Relaxed point defects in HfTa2C2 (Immm)

Each is one defect in a periodic cell, named by the atoms that it adds and removes. Nearby atoms may have rearranged, and its site needn't be the most stable one. Unless it was free, the lattice is the bulk crystal's, which may come from another functional.

One interstitial Cl atom (C30ClHf15Ta30), relaxed in r2SCAN with the lattice free:
76
Lattice="0 0 9.9037 -8.0428 -6.517 -4.9519 8.0428 -6.517 4.9519" pbc="T T T"
C -6.466 -6.54 -3.295
Ta -4.841 -6.525 -1.819
C -4.817 -8.71 -1.617
C -4.832 -4.362 -1.639
Hf -0.019 -12.673 0.003
Hf -3.234 -8.71 0.003
Hf -0.019 -8.71 0.003
Hf -0.019 -4.747 0.003
Hf -3.23 -4.43 0.003
Cl -0.019 -2.193 0.003
C -4.817 -8.71 1.622
C -4.832 -4.362 1.644
C -1.627 -8.71 1.663
C 1.588 -8.71 1.663
C -1.616 -4.363 1.657
C 1.577 -4.363 1.657
Ta -1.629 -10.864 1.84
Ta 1.59 -10.864 1.84
Ta -1.629 -6.556 1.84
Ta 1.59 -6.556 1.84
Ta -4.841 -6.525 1.824
Ta -1.673 -2.193 1.917
Ta 1.634 -2.193 1.917
Ta -3.239 -8.71 3.127
Ta -0.019 -8.71 3.144
Ta 3.2 -8.71 3.127
Ta -3.241 -4.378 3.133
Ta -0.019 -4.387 3.139
Ta 3.202 -4.378 3.133
C -0.019 -10.874 3.32
C -6.466 -6.54 3.3
C -3.249 -6.541 3.313
C -0.019 -6.547 3.32
C 3.21 -6.541 3.313
C -0.019 -2.193 3.317
Hf -1.636 -10.868 4.955
Hf 1.597 -10.868 4.955
Hf -1.636 -6.552 4.955
Hf 1.597 -6.552 4.955
Hf -4.851 -6.473 4.955
Hf 4.813 -6.473 4.955
Hf -1.632 -2.193 4.955
Hf 1.593 -2.193 4.955
C -0.019 -10.874 6.589
C -3.249 -6.541 6.596
C -0.019 -6.547 6.589
C 3.21 -6.541 6.596
C 6.427 -6.54 6.609
C -0.019 -2.193 6.592
Ta -3.239 -8.71 6.782
Ta -0.019 -8.71 6.765
Ta 3.2 -8.71 6.782
Ta -3.241 -4.378 6.776
Ta -0.019 -4.387 6.77
Ta 3.202 -4.378 6.776
Ta -1.673 -2.193 7.992
Ta 1.634 -2.193 7.992
Ta -1.629 -10.864 8.069
Ta 1.59 -10.864 8.069
Ta -1.629 -6.556 8.069
Ta 1.59 -6.556 8.069
Ta 4.802 -6.525 8.085
Ta 8.023 -6.517 8.091
C -1.627 -8.71 8.246
C 1.588 -8.71 8.246
C 4.778 -8.71 8.287
C -1.616 -4.363 8.252
C 1.577 -4.363 8.252
C 4.794 -4.362 8.265
Hf 3.195 -8.71 9.906
Hf 3.191 -4.43 9.906
C 4.778 -8.71 11.526
C 4.794 -4.362 11.548
Ta 4.802 -6.525 11.728
Ta 8.023 -6.517 11.722
C 6.427 -6.54 13.204
